Relaxed structures from a DFT study of these cases:
- an O vacancy with added S near the interface of amorphous Al2O3 on amorphous In3GaZn2O8
- an O vacancy near the interface of amorphous Al2O3 on amorphous In3GaZn2O8

They can include metastable forms and reference structures, such as a clean host or a free molecule. Learned potentials proposed many of the starting structures, and made any amorphous part.

A periodic cell (Al52Ga10In30O157SZn20), relaxed in r2SCAN:
270
Lattice="11 0 0 0 11 0 0 0 26.1985" pbc="T T T"
O 0.373 10.129 0.19
In 8.305 3.498 0.308
O 7.529 9.446 0.253
In 2.531 3.747 0.601
O 5.572 7.109 0.617
Zn 6.903 0.207 0.824
Zn 3.571 0.365 0.762
O 9.258 5.179 0.984
Ga 5.737 5.219 1.056
In 3.489 7.439 1.09
In 9.393 9.14 1.116
O 5.957 3.167 1.155
O 1.341 7.767 1.176
O 3.853 5.2 1.411
In 0.113 6.053 1.43
Zn 0.039 2.467 1.575
O 9.172 2.252 1.7
O 3.285 9.694 1.718
O 3.298 2.056 1.9
Zn 1.345 9.746 1.943
O 1.035 3.999 2.267
O 9.428 7.496 2.426
O 5.852 0.105 2.454
O 0.858 0.821 2.546
O 8.849 10.551 2.577
Zn 8.463 5.713 2.679
In 5.322 2.122 2.814
O 6.534 5.609 2.766
O 3.96 7.265 3.148
Ga 2.343 1.553 3.442
Zn 4.116 5.19 3.401
Ga 10.334 0.127 3.5
Zn 8.865 2.75 3.515
In 4.31 9.479 3.537
O 0.574 6.526 3.622
O 0.235 9.462 3.614
O 7.159 1.984 3.941
O 9.444 4.522 4.016
Ga 10.186 7.74 4.126
O 4.707 3.543 4.23
O 6.162 8.93 4.221
In 7.278 10.703 4.158
O 3.591 0.414 4.253
In 0.647 4.444 4.32
Zn 2.331 7.135 4.269
O 10.025 1.521 4.61
In 6.42 6.887 4.57
O 2.652 5.303 4.82
O 1.778 2.586 4.853
O 8.539 7.136 5.036
O 2.982 8.736 5.18
Zn 1.197 9.476 5.335
In 6.355 2.887 5.646
O 8.862 10.155 5.57
O 6.856 4.997 5.702
O 10.862 8.103 5.892
Zn 4.343 0.508 6.034
O 6.404 0.514 6.007
In 3.204 3.868 6.127
In 8.964 5.03 6.059
O 0.108 4.825 6.335
O 5.168 6.944 6.277
Zn 1.223 1.535 6.444
In 9.123 1.036 6.471
O 4.563 2.37 6.623
O 8.182 2.972 6.778
O 1.338 10.625 6.82
In 8.89 8.427 6.862
Zn 0.415 6.573 7.06
In 3.906 8.306 7.097
Zn 5.857 5.487 7.328
O 10.682 1.764 7.524
O 2.139 2.833 7.642
O 4.324 10.341 7.613
O 9.388 6.456 7.656
O 1.818 7.777 7.836
O 7.168 8.761 7.996
In 6.433 10.784 8.034
O 4.199 4.706 8.096
Ga 0.964 9.484 8.181
O 8.358 0.574 8.421
In 3.977 2.549 8.693
O 10.203 9.201 8.76
O 5.947 1.738 8.945
In 7.793 2.796 8.878
In 0.38 3.023 8.934
O 6.87 4.827 8.926
O 4.355 8.089 9.222
Zn 8.665 5.643 9.254
O 9.528 3.904 9.656
Zn 2.39 7.55 9.778
O 1.805 9.685 9.827
In 6.552 8.187 9.912
In 3.947 10.145 9.909
O 3.193 1.1 9.998
In 4.9 5.157 10.074
In 9.261 0.13 10.223
O 6.077 10.225 10.221
O 1.802 3.673 10.272
Ga 10.2 8.107 10.306
O 10.817 1.465 10.438
O 8.548 7.256 10.397
O 0.591 6.954 10.506
Zn 1.421 0.441 10.644
O 4.572 3.225 10.726
Zn 5.991 1.677 10.942
O 8.001 1.782 10.89
O 3.261 6.285 11.029
O 6.059 6.515 11.116
Ga 2.93 2.701 11.53
O 9.941 9.546 11.538
In 1.436 5.292 11.56
In 9.452 3.038 11.771
O 3.743 9.455 12.009
Zn 7.914 6.416 12.113
O 2.062 1.231 12.325
In 4.518 7.365 12.388
O 10.861 4.377 12.545
O 8.15 4.564 12.54
O 5.367 1.178 12.669
O 6.24 8.512 12.713
O 2.582 4.013 12.793
Zn 5.531 10.3 12.791
O 10.004 1.501 13.294
Ga 9.969 8.927 13.321
O 8.722 7.571 13.493
Ga 0.824 1.371 13.638
S 5.465 4.322 13.624
In 2.454 9.402 13.63
O 0.637 8.194 13.73
Ga 5.869 2.161 14.123
O 3.348 7.484 14.054
Al 0.117 4.251 14.262
Al 7.824 4.316 14.254
Zn 3.362 4.506 14.43
O 7.658 2.543 14.546
In 7.161 8.502 14.592
O 6.386 10.451 14.647
O 1.244 10.84 14.555
O 0.895 2.781 14.798
O 1.273 5.445 14.816
O 9.436 9.934 14.816
O 9.537 4.585 15.019
Al 0.817 7.116 15.134
In 9.097 1.119 15.204
O 7.352 5.708 15.395
O 3.124 9.447 15.689
O 5.207 1.627 15.835
O 10.216 7.283 15.925
Al 3.649 7.681 15.921
O 5.617 7.671 15.908
O 3.941 5.827 15.997
Al 9.007 5.99 16.043
Al 6.106 0.101 16.231
O 2.911 3.556 16.299
Al 5.717 5.833 16.315
Al 9.745 8.995 16.337
Al 1.817 10.504 16.261
O 1.918 7.153 16.48
Al 1.172 2.627 16.587
Al 2.209 5.285 16.632
O 8.062 8.484 16.64
O 10.323 2.044 16.742
O 7.783 0.435 16.771
O 2.038 1.125 16.862
Al 4.47 2.892 16.908
O 0.275 9.737 16.955
O 5.712 4.168 17.138
O 0.53 4.285 17.152
O 5.485 9.889 17.362
Al 9.741 3.556 17.499
Al 6.486 8.274 17.475
O 8.877 5.148 17.584
O 7.991 2.892 17.884
O 6.586 6.393 17.947
O 3.943 7.804 17.907
Al 7.211 4.481 18.097
O 2.576 10.254 18.222
Al 7.884 1.222 18.349
O 4.187 2.022 18.405
O 2.47 5.33 18.407
Al 4.105 9.46 18.366
Al 2.519 1.123 18.698
Al 0.816 9.618 18.689
O 1.385 2.553 18.783
Al 2.691 6.995 18.871
Al 1.073 4.385 19.08
O 6.447 0.6 19.192
O 1.308 8.014 19.21
O 6.778 8.563 19.234
O 10.143 3.476 19.287
O 10.122 9.094 19.28
O 9.294 0.871 19.377
O 10.994 5.748 19.52
O 0.762 0.201 19.585
Al 10.855 1.839 19.564
Al 7.173 6.831 19.673
Al 5.044 1.561 19.928
O 7.446 4.765 19.871
Al 10.636 7.448 19.939
Al 9.38 5.056 20.013
O 8.878 6.833 20.055
O 4.512 9.413 20.158
Al 6.358 10.006 20.311
Al 9.453 10.348 20.282
O 3.343 0.904 20.38
O 3.417 6.802 20.488
O 5.863 2.869 20.92
O 1.844 4.291 20.855
O 5.902 6.429 20.87
O 7.949 10.199 21.098
O 0.417 1.909 21.294
Al 6.083 4.679 21.29
Al 4.781 7.792 21.267
O 5.538 0.396 21.415
Al 0.919 0.197 21.492
Al 3.768 10.519 21.495
Al 2.925 5.511 21.569
O 2.063 9.851 21.571
O 9.729 4.697 21.731
O 0.103 7.457 21.658
O 10.383 10.404 21.764
O 6.129 8.794 21.968
Al 1.382 3.103 22.073
Al 6.405 1.743 22.246
O 4.335 4.593 22.173
Al 1.683 8.162 22.391
Al 0.118 5.776 22.553
O 3.605 8.262 22.581
O 8.102 2.156 22.682
O 1.899 6.318 22.746
Al 7.543 9.5 22.665
O 7.13 4.789 22.809
Al 8.693 3.888 22.907
O 2.773 2.405 22.968
O 0.677 4.075 23.298
O 3.945 10.903 23.324
O 0.988 0.433 23.457
Al 4.116 3.431 23.502
O 8.974 8.851 23.484
Al 10.438 9.97 23.456
O 7.021 10.97 23.649
O 5.559 2.395 23.673
Al 2.627 0.887 23.892
O 0.743 8.805 23.878
O 10.12 5.956 23.999
O 4.991 6.385 24.092
Al 8.334 1.217 24.224
Al 6.54 5.709 24.233
Al 4.11 7.846 24.203
Al 5.366 10.732 24.375
O 9.273 3.5 24.548
Al 9.28 7.369 24.487
O 9.782 0.281 24.57
O 7.562 7.056 24.835
O 5.353 9.031 24.823
Al 10.969 4.093 24.898
Al 0.475 0.704 25.348
O 3.987 3.397 25.281
O 2.795 8.024 25.348
O 2.304 0.764 25.576
O 7.425 1.748 25.648
Al 5.657 2.583 25.595
O 6.569 4.549 25.57
Al 1.006 8.443 25.646
O 5.155 0.74 25.824
O 0.35 2.451 25.804
Al 6.538 8.157 25.823
O 10.235 7.85 25.876
O 1.042 5.031 25.972

A periodic cell (Al52Ga10In30O157SZn20, charge +1, net moment 1 μB), relaxed in r2SCAN:
270
Lattice="11 0 0 0 11 0 0 0 26.1985" pbc="T T T"
O 0.332 10.071 0.207
O 7.534 9.473 0.253
In 8.248 3.509 0.393
In 2.551 3.752 0.635
O 5.55 7.158 0.635
Zn 6.922 0.237 0.802
Zn 3.592 0.342 0.763
O 9.223 5.177 1.017
Ga 5.735 5.267 1.05
In 3.47 7.449 1.094
In 9.392 9.11 1.085
O 5.974 3.192 1.16
O 1.317 7.731 1.163
O 3.856 5.216 1.416
In 0.089 6.028 1.419
Zn 0.053 2.43 1.615
O 9.187 2.236 1.714
O 3.277 9.677 1.729
O 3.304 2.042 1.904
Zn 1.34 9.712 1.947
O 1.039 3.986 2.272
O 5.861 0.111 2.438
O 9.442 7.492 2.42
O 0.87 0.791 2.554
O 8.864 10.52 2.58
Zn 8.457 5.727 2.716
In 5.335 2.123 2.804
O 6.523 5.627 2.773
O 3.952 7.263 3.157
Ga 2.352 1.532 3.447
Zn 4.136 5.195 3.408
Ga 10.341 0.1 3.502
Zn 8.887 2.735 3.532
In 4.309 9.463 3.542
O 0.575 6.514 3.63
O 0.251 9.44 3.628
O 7.173 1.978 3.939
O 9.451 4.511 4.026
Ga 10.199 7.74 4.123
In 7.284 10.697 4.136
O 4.715 3.536 4.227
O 6.164 8.929 4.224
O 3.584 0.387 4.261
In 0.655 4.44 4.325
Zn 2.328 7.127 4.273
O 10.052 1.5 4.616
In 6.42 6.891 4.576
O 2.66 5.297 4.825
O 1.786 2.573 4.858
O 8.547 7.127 5.028
O 2.987 8.718 5.201
Zn 1.208 9.469 5.346
In 6.363 2.877 5.638
O 8.857 10.146 5.573
O 6.863 4.988 5.703
O 10.864 8.1 5.907
Zn 4.348 0.488 6.029
O 6.399 0.499 5.993
In 3.208 3.852 6.115
In 8.97 5.023 6.061
O 0.114 4.81 6.349
O 5.2 6.955 6.303
Zn 1.221 1.53 6.447
In 9.138 1.026 6.466
O 4.565 2.356 6.61
O 8.193 2.961 6.774
O 1.344 10.62 6.833
In 8.886 8.415 6.85
Zn 0.419 6.564 7.057
In 3.906 8.292 7.108
Zn 5.872 5.474 7.327
O 10.689 1.741 7.55
O 4.325 10.334 7.63
O 2.148 2.828 7.657
O 9.388 6.453 7.66
O 1.816 7.768 7.854
O 7.186 8.76 8.022
In 6.442 10.771 8.012
O 4.21 4.699 8.091
Ga 0.961 9.475 8.185
O 8.362 0.565 8.408
In 4.005 2.534 8.668
O 10.205 9.21 8.797
O 5.964 1.716 8.92
In 7.81 2.783 8.869
In 0.397 3.015 8.941
O 6.884 4.811 8.934
O 4.359 8.077 9.242
Zn 8.671 5.636 9.253
O 9.546 3.898 9.673
Zn 2.389 7.538 9.784
O 1.81 9.681 9.832
In 6.56 8.194 9.931
In 3.945 10.14 9.895
O 3.188 1.108 10.019
In 4.916 5.149 10.061
In 9.283 0.096 10.185
O 6.068 10.237 10.239
O 1.807 3.636 10.323
Ga 10.206 8.087 10.325
O 8.553 7.236 10.418
O 10.814 1.455 10.462
O 0.597 6.933 10.529
Zn 1.403 0.407 10.669
O 4.607 3.205 10.681
Zn 6.023 1.626 10.911
O 8.019 1.757 10.883
O 3.263 6.267 11.04
O 6.056 6.511 11.128
Ga 2.986 2.596 11.469
In 1.469 5.272 11.569
O 9.932 9.529 11.553
In 9.48 3.007 11.75
O 3.735 9.463 12.008
Zn 7.893 6.411 12.125
O 2.049 1.214 12.34
In 4.514 7.388 12.377
O 5.335 1.191 12.645
O 10.919 4.322 12.559
O 8.123 4.538 12.566
O 6.246 8.531 12.697
O 2.771 3.957 12.777
Zn 5.52 10.311 12.76
O 9.996 1.543 13.345
Ga 9.958 8.901 13.326
S 5.305 4.289 13.431
O 8.706 7.539 13.524
In 2.446 9.41 13.629
Ga 0.822 1.369 13.665
O 0.638 8.192 13.709
O 3.348 7.482 14.047
Ga 5.839 2.143 14.113
Al 0.129 4.245 14.291
Al 7.938 4.291 14.284
Zn 3.3 4.556 14.498
O 7.605 2.57 14.555
In 7.151 8.543 14.579
O 6.381 10.492 14.634
O 1.229 10.833 14.568
O 1.322 5.447 14.73
O 0.96 2.799 14.793
O 9.409 9.914 14.82
O 9.562 4.628 15.034
Al 0.839 7.105 15.101
In 9.077 1.107 15.217
O 7.292 5.632 15.344
O 3.126 9.446 15.679
O 5.191 1.642 15.829
O 10.247 7.275 15.897
Al 3.649 7.685 15.918
O 5.624 7.673 15.897
O 3.95 5.825 15.992
Al 8.945 6.075 16.036
Al 6.091 0.113 16.235
O 2.921 3.575 16.322
Al 5.71 5.843 16.347
Al 9.769 8.974 16.334
Al 1.829 10.506 16.273
O 1.921 7.133 16.458
Al 1.189 2.638 16.6
O 8.09 8.367 16.614
O 10.326 2.082 16.695
Al 2.206 5.294 16.686
O 7.778 0.425 16.769
O 2.049 1.132 16.859
Al 4.466 2.892 16.934
O 0.282 9.737 16.949
O 5.707 4.167 17.134
O 0.549 4.318 17.11
O 5.49 9.878 17.345
Al 9.746 3.591 17.463
O 8.853 5.169 17.546
Al 6.493 8.267 17.471
O 7.999 2.898 17.853
O 6.573 6.395 17.938
O 3.935 7.798 17.905
Al 7.209 4.474 18.096
O 2.585 10.256 18.205
Al 7.881 1.235 18.348
O 4.188 2.026 18.422
O 2.478 5.34 18.442
Al 4.11 9.457 18.365
Al 2.515 1.127 18.711
Al 0.821 9.629 18.688
O 1.386 2.577 18.756
Al 2.699 7.005 18.912
Al 1.067 4.399 19.102
O 6.439 0.614 19.166
O 10.154 3.496 19.239
O 1.312 8.027 19.207
O 6.779 8.567 19.221
O 10.121 9.109 19.262
O 9.303 0.882 19.353
O 10.984 5.773 19.467
O 0.78 0.224 19.559
Al 10.854 1.857 19.552
Al 7.165 6.832 19.681
O 7.446 4.778 19.857
Al 10.628 7.461 19.926
Al 5.051 1.579 19.959
Al 9.379 5.068 19.98
O 8.874 6.844 20.039
O 4.509 9.416 20.151
Al 6.35 10.018 20.302
Al 9.446 10.36 20.267
O 3.329 0.921 20.391
O 3.402 6.812 20.527
O 1.813 4.315 20.882
O 5.894 6.433 20.872
O 5.877 2.875 20.952
O 7.941 10.226 21.076
O 0.42 1.921 21.275
Al 6.09 4.678 21.317
Al 4.781 7.8 21.293
O 5.54 0.411 21.393
Al 0.925 0.208 21.482
Al 3.768 10.531 21.489
Al 2.905 5.524 21.614
O 0.094 7.463 21.643
O 2.058 9.854 21.554
O 9.782 4.669 21.655
O 10.382 10.418 21.74
O 6.126 8.822 21.967
Al 1.348 3.116 22.092
O 4.323 4.606 22.196
Al 6.462 1.725 22.293
Al 1.665 8.173 22.388
Al 0.066 5.78 22.54
O 3.586 8.275 22.589
O 8.131 2.289 22.684
Al 7.52 9.584 22.665
O 7.14 4.863 22.828
O 1.847 6.318 22.781
O 2.74 2.43 23.002
Al 8.765 4.075 22.976
O 0.61 4.064 23.33
O 3.952 10.93 23.302
O 0.987 0.439 23.436
Al 10.409 9.997 23.437
Al 4.109 3.433 23.513
O 8.938 8.9 23.481
O 7.006 0.089 23.585
O 5.556 2.416 23.685
O 9.808 5.896 23.813
Al 2.622 0.881 23.887
O 0.711 8.818 23.866
O 4.954 6.422 24.107
Al 6.509 5.759 24.242
Al 4.097 7.897 24.214
Al 8.48 1.468 24.252
Al 9.204 7.383 24.438
Al 5.38 10.795 24.355
O 9.796 0.317 24.57
O 9.3 3.36 24.597
O 5.341 9.091 24.822
O 7.508 7.112 24.85
Al 0.026 3.87 24.959
O 3.976 3.398 25.298
O 2.773 8.04 25.35
Al 0.495 0.616 25.36
O 2.315 0.635 25.563
Al 5.655 2.596 25.594
O 6.562 4.595 25.578
Al 0.981 8.411 25.628
O 7.426 1.781 25.66
O 5.157 0.767 25.829
O 10.224 7.775 25.817
Al 6.507 8.21 25.835
O 0.42 2.344 25.854
O 0.99 4.961 25.967

A periodic cell (Al52Ga10In30O157SZn20, charge +2), relaxed in r2SCAN:
270
Lattice="11 0 0 0 11 0 0 0 26.1985" pbc="T T T"
O 7.551 9.483 0.237
O 0.343 10.066 0.211
In 8.244 3.524 0.408
In 2.559 3.724 0.643
O 5.548 7.16 0.631
Zn 3.629 0.313 0.769
Zn 6.971 0.25 0.809
O 9.233 5.175 1.032
Ga 5.734 5.267 1.052
In 3.469 7.431 1.101
In 9.406 9.111 1.064
O 5.99 3.188 1.155
O 1.319 7.726 1.175
O 3.855 5.201 1.417
In 0.093 6.021 1.425
Zn 0.052 2.417 1.623
O 9.188 2.223 1.7
O 3.277 9.65 1.724
O 3.3 2.019 1.904
Zn 1.342 9.713 1.955
O 1.051 3.951 2.295
O 5.849 0.099 2.415
O 9.428 7.495 2.394
O 8.842 10.524 2.55
O 0.858 0.771 2.553
Zn 8.448 5.734 2.722
In 5.328 2.112 2.78
O 6.518 5.61 2.768
O 3.944 7.227 3.173
Ga 2.331 1.528 3.446
Zn 4.085 5.152 3.409
Ga 10.313 0.091 3.49
Zn 8.866 2.724 3.512
In 4.28 9.434 3.543
O 0.535 6.478 3.624
O 0.218 9.425 3.618
O 7.159 1.965 3.92
O 9.426 4.492 4.03
Ga 10.171 7.723 4.094
In 7.253 10.679 4.104
O 3.531 0.343 4.244
O 4.675 3.498 4.22
Zn 2.284 7.091 4.24
O 6.128 8.913 4.24
In 0.615 4.399 4.34
O 10.045 1.502 4.598
In 6.357 6.86 4.559
O 2.611 5.268 4.832
O 1.765 2.538 4.885
O 8.502 7.09 4.981
O 2.907 8.689 5.173
Zn 1.142 9.464 5.345
O 8.837 10.147 5.524
In 6.313 2.847 5.613
O 6.808 4.957 5.698
O 10.809 8.066 5.89
Zn 4.297 0.462 5.989
O 6.346 0.502 5.951
In 3.166 3.838 6.136
In 8.909 4.988 6.056
O 5.133 6.895 6.285
In 9.109 1.026 6.427
O 0.053 4.756 6.378
Zn 1.181 1.495 6.467
O 4.513 2.317 6.608
O 8.135 2.934 6.763
In 8.835 8.38 6.76
O 1.275 10.575 6.861
In 3.797 8.223 7.042
Zn 0.328 6.519 7.057
Zn 5.81 5.416 7.32
O 10.64 1.722 7.554
O 4.283 10.281 7.574
O 2.091 2.822 7.686
O 9.286 6.424 7.661
O 7.106 8.777 7.831
O 1.698 7.706 7.859
In 6.371 10.782 7.956
O 4.146 4.647 8.078
Ga 0.866 9.415 8.194
O 8.289 0.543 8.352
In 3.949 2.44 8.649
O 10.104 9.168 8.824
In 7.757 2.743 8.852
In 0.345 3.063 8.897
O 5.915 1.667 8.976
O 6.798 4.774 8.961
O 4.238 7.984 9.124
Zn 8.613 5.58 9.289
In 6.442 8.041 9.603
O 9.466 3.821 9.654
Zn 2.237 7.428 9.785
O 1.714 9.589 9.84
In 3.842 10.043 9.771
O 3.126 1.001 9.942
In 4.775 5.127 10.056
In 9.222 10.95 10.065
O 6.002 10.039 10.2
O 10.758 1.315 10.382
O 8.433 7.21 10.408
Ga 10.105 8.025 10.366
O 1.567 3.651 10.48
Zn 1.393 0.36 10.644
O 4.447 3.157 10.635
O 0.469 6.863 10.611
O 7.966 1.681 10.888
Zn 5.954 1.822 10.976
O 3.13 6.215 11.044
O 5.915 6.608 10.988
Ga 2.85 2.688 11.507
O 9.809 9.496 11.551
In 9.629 2.639 11.655
In 1.317 5.29 11.839
O 3.724 9.386 11.921
Zn 7.607 6.84 12.201
Zn 5.611 10.154 12.208
O 2.023 1.22 12.302
In 4.436 7.312 12.346
O 10.516 4.205 12.548
O 5.45 1.014 12.638
O 2.842 3.99 12.839
O 6.213 8.435 12.847
S 5.669 4.435 12.948
O 7.361 4.902 12.928
Ga 9.949 8.99 13.348
O 10.053 1.343 13.377
O 8.691 7.637 13.617
In 2.531 9.473 13.628
Ga 0.883 1.386 13.699
O 0.657 8.393 13.705
O 1.014 5.64 14.047
O 3.342 7.5 14.04
Ga 6.128 1.476 14.241
Al 10.967 4.265 14.243
Zn 3.615 4.616 14.387
O 7.659 2.504 14.543
Al 7.841 4.266 14.525
O 1.383 10.91 14.618
O 0.925 2.884 14.746
In 7.142 8.685 14.673
Al 0.833 7.115 14.93
O 9.413 9.931 14.905
O 6.535 10.695 14.861
O 9.483 4.618 15.154
In 9.197 1.088 15.312
O 7.264 5.608 15.548
O 3.162 9.414 15.712
O 4.051 5.782 15.908
O 10.318 7.29 15.871
Al 3.659 7.663 15.881
O 5.326 1.638 15.975
O 5.66 7.702 15.968
Al 8.903 6.238 16.145
O 3.006 3.575 16.268
O 1.949 6.933 16.256
Al 1.915 10.529 16.314
Al 9.859 8.961 16.364
Al 1.247 2.677 16.543
Al 5.734 5.88 16.472
Al 6.23 0.176 16.574
O 10.409 2.135 16.724
Al 2.334 5.235 16.743
O 8.178 8.226 16.652
O 7.968 0.402 16.927
O 2.091 1.175 16.879
Al 4.525 2.906 16.975
O 0.647 4.38 16.98
O 0.352 9.756 16.961
O 5.717 4.204 17.253
Al 9.834 3.703 17.406
O 5.549 9.82 17.431
Al 6.567 8.245 17.542
O 8.928 5.274 17.64
O 8.08 2.973 17.804
O 3.879 7.757 17.881
O 6.589 6.423 18.034
Al 7.27 4.522 18.142
O 2.636 10.285 18.203
Al 7.984 1.346 18.426
Al 4.114 9.408 18.375
O 4.195 2.069 18.459
O 2.552 5.332 18.481
Al 2.547 1.168 18.733
Al 0.869 9.671 18.703
O 1.449 2.643 18.772
Al 2.719 6.995 18.986
O 6.46 0.696 19.076
O 10.24 3.562 19.195
Al 1.133 4.421 19.182
O 1.354 8.056 19.195
O 6.862 8.579 19.272
O 10.168 9.157 19.27
O 9.362 0.971 19.443
O 0.837 0.278 19.547
O 0.068 5.82 19.474
Al 10.919 1.917 19.555
Al 7.225 6.848 19.767
O 7.508 4.8 19.899
Al 10.678 7.502 19.942
Al 5.079 1.61 19.972
Al 9.447 5.106 19.963
O 8.94 6.876 20.073
O 4.537 9.398 20.149
Al 6.377 10.017 20.319
Al 9.485 10.405 20.284
O 3.358 0.937 20.411
O 3.438 6.818 20.577
O 1.852 4.348 20.933
O 5.932 6.442 20.92
O 5.927 2.883 20.969
O 7.971 10.274 21.073
O 5.591 0.418 21.347
O 0.465 1.956 21.279
Al 4.821 7.807 21.34
Al 6.133 4.678 21.351
Al 0.968 0.242 21.493
O 2.084 9.867 21.541
Al 3.796 10.536 21.485
O 9.851 4.679 21.636
Al 2.951 5.542 21.684
O 0.149 7.488 21.653
O 10.426 10.444 21.744
O 6.168 8.846 21.965
Al 1.378 3.135 22.129
O 4.366 4.606 22.221
Al 6.519 1.717 22.314
Al 1.699 8.203 22.412
Al 0.104 5.801 22.548
O 3.615 8.313 22.608
O 8.18 2.322 22.694
Al 7.557 9.619 22.667
O 7.183 4.882 22.846
O 1.879 6.345 22.827
O 2.768 2.445 23.022
Al 8.828 4.137 22.988
O 3.996 10.956 23.284
O 1.027 0.463 23.429
O 0.635 4.088 23.358
Al 10.438 10.02 23.441
Al 4.146 3.43 23.53
O 8.969 8.922 23.475
O 7.012 0.112 23.561
O 5.59 2.419 23.69
O 9.787 5.903 23.774
Al 2.662 0.887 23.892
O 0.743 8.85 23.876
O 4.977 6.443 24.082
Al 4.113 7.909 24.235
Al 8.562 1.546 24.27
Al 6.528 5.774 24.25
Al 9.212 7.396 24.426
Al 5.409 10.805 24.358
O 9.837 0.344 24.572
O 9.343 3.37 24.615
O 5.351 9.104 24.832
O 7.521 7.131 24.854
Al 0.067 3.856 24.986
O 4 3.391 25.31
Al 0.538 0.608 25.37
O 2.781 8.029 25.359
O 2.353 0.599 25.561
Al 5.678 2.586 25.595
O 6.574 4.614 25.587
Al 0.996 8.409 25.634
O 7.456 1.793 25.653
O 5.184 0.769 25.833
O 10.245 7.768 25.798
Al 6.515 8.22 25.844
O 0.481 2.336 25.869
O 1.009 4.96 25.991
